Relaxed surfaces of LaNi5 (P6/mmm)

Miller indices refer to the conventional cell with roughly a = 5.0 Å, c = 4.0 Å. A slab's termination, or an adsorbate's site, needn't be the most stable one. Unless it was free, the lattice is the bulk crystal's, which may come from another functional.

A (10-10) slab with H2O added as an adsorbate (2 H, 4 La, 20 Ni and 1 O atoms, net moment 7.3 μB), relaxed in RPBE with the first 12 atoms held:
27
Lattice="4.0231 5.0535 0 -4.0231 5.0535 0 0 0 22.934" pbc="T T F"
Ni 0 2.527 6.797
Ni 0 7.58 6.797
Ni -2.012 3.766 7.378
Ni 2.012 3.766 7.378
Ni -2.012 6.34 7.378
Ni 2.012 6.34 7.378
Ni 0 0 7.688
Ni 0 5.053 7.688
La 0 2.527 9.488
Ni -2.012 5.053 9.488
Ni 2.012 5.053 9.488
La 0 7.58 9.488
Ni 0 0.001 11.008
Ni 0 5.049 11.006
Ni -2.018 3.809 11.69
Ni 2.018 3.809 11.69
Ni -2.009 6.303 11.68
Ni 2.009 6.303 11.68
Ni 0 2.535 12.42
Ni 0 7.592 12.458
Ni -1.999 2.511 13.751
Ni 1.999 2.511 13.751
La 0 5.042 13.809
La 0 0.025 13.896
H -0.767 8.289 16.162
H 0.767 8.289 16.162
O 0 8.878 16.355

A (10-10) slab with NH3 added as an adsorbate (3 H, 4 La, 1 N and 20 Ni atoms, net moment 7.3 μB), relaxed in RPBE with the first 12 atoms held:
28
Lattice="4.0231 5.0535 0 -4.0231 5.0535 0 0 0 22.934" pbc="T T F"
Ni 0 2.527 6.797
Ni 0 7.58 6.797
Ni -2.012 3.766 7.378
Ni 2.012 3.766 7.378
Ni -2.012 6.34 7.378
Ni 2.012 6.34 7.378
Ni 0 0 7.688
Ni 0 5.053 7.688
La 0 2.527 9.488
Ni -2.012 5.053 9.488
Ni 2.012 5.053 9.488
La 0 7.58 9.488
Ni -4.023 5.052 11.001
Ni 0 5.056 10.993
Ni -2.008 3.804 11.684
Ni 2.009 3.804 11.683
Ni -2.014 6.301 11.69
Ni 2.015 6.301 11.689
Ni 0.001 7.59 12.428
Ni 0.001 2.51 12.455
Ni 2.023 2.541 13.759
La 0.002 5.059 13.783
Ni 2.001 7.59 13.759
La 0 10.095 13.9
N 0.015 0.69 16.642
H -0.805 1.291 16.776
H 0.836 1.294 16.758
H -3.997 5.052 17.396

A (10-10) slab with NH3 added as an adsorbate (3 H, 4 La, 1 N and 20 Ni atoms, net moment 7 μB), relaxed in RPBE with the first 12 atoms held:
28
Lattice="4.0231 5.0535 0 -4.0231 5.0535 0 0 0 22.934" pbc="T T F"
La 0 0 6.654
Ni -2.012 2.527 6.677
Ni 2.012 2.527 6.677
La 0 5.053 6.654
Ni 0 2.527 7.99
Ni 0 7.58 7.99
Ni -2.012 3.79 8.758
Ni 2.012 3.79 8.758
Ni -2.012 6.317 8.758
Ni 2.012 6.317 8.758
Ni 0 0 9.488
Ni 0 5.053 9.488
La 0 7.557 10.937
La 0 2.551 10.989
Ni -2.009 5.064 10.961
Ni 2.009 5.064 10.961
Ni 0 10.029 12.568
Ni 0 5.113 12.859
Ni -2.079 6.377 13.044
Ni 2.079 6.377 13.044
Ni -2.001 3.787 13.059
Ni 2.001 3.787 13.059
Ni 0 7.57 13.605
Ni 0 2.738 13.959
H 0 0.696 15.497
N 0 1.691 15.744
H -0.83 1.872 16.313
H 0.83 1.872 16.313

A (10-10) slab with NH3 added as an adsorbate (3 H, 4 La, 1 N and 20 Ni atoms, net moment 7.1 μB), relaxed in RPBE with the first 12 atoms held:
28
Lattice="4.0231 5.0535 0 -4.0231 5.0535 0 0 0 22.934" pbc="T T F"
La 0 0 6.654
Ni -2.012 2.527 6.677
Ni 2.012 2.527 6.677
La 0 5.053 6.654
Ni 0 2.527 7.99
Ni 0 7.58 7.99
Ni -2.012 3.79 8.758
Ni 2.012 3.79 8.758
Ni -2.012 6.317 8.758
Ni 2.012 6.317 8.758
Ni 0 0 9.488
Ni 0 5.053 9.488
La -0.005 7.58 10.936
La -0.009 2.527 10.971
Ni -2.011 5.055 10.967
Ni 2.012 5.052 10.967
Ni 0.008 5.114 12.737
Ni 0.008 10.046 12.737
Ni -1.964 3.756 13.045
Ni 2.059 6.351 13.045
Ni 1.978 3.759 13.065
Ni -2.045 6.348 13.065
Ni 0.006 7.58 13.602
Ni 0.064 2.527 13.935
N -0.611 2.527 15.897
H -1.194 1.702 16.059
H -1.194 3.351 16.059
H 0.149 2.527 16.581

A (10-10) slab (4 La and 20 Ni atoms, net moment 7.3 μB), relaxed in RPBE with the first 12 atoms held:
24
Lattice="4.0231 5.0535 0 -4.0231 5.0535 0 0 0 22.934" pbc="T T F"
La 0 0 6.654
Ni -2.012 2.527 6.677
Ni 2.012 2.527 6.677
La 0 5.053 6.654
Ni 0 2.527 7.99
Ni 0 7.58 7.99
Ni -2.012 3.79 8.758
Ni 2.012 3.79 8.758
Ni -2.012 6.317 8.758
Ni 2.012 6.317 8.758
Ni 0 0 9.488
Ni 0 5.053 9.488
La 0 7.578 10.949
La 0 2.529 10.951
Ni -2.012 5.054 10.974
Ni 2.012 5.054 10.974
Ni 0 10.106 12.736
Ni 0 5.056 12.758
Ni -2.013 3.765 13.072
Ni 2.013 3.765 13.072
Ni -2.014 6.342 13.074
Ni 2.014 6.342 13.074
Ni 0 2.533 13.644
Ni 0 7.577 13.64
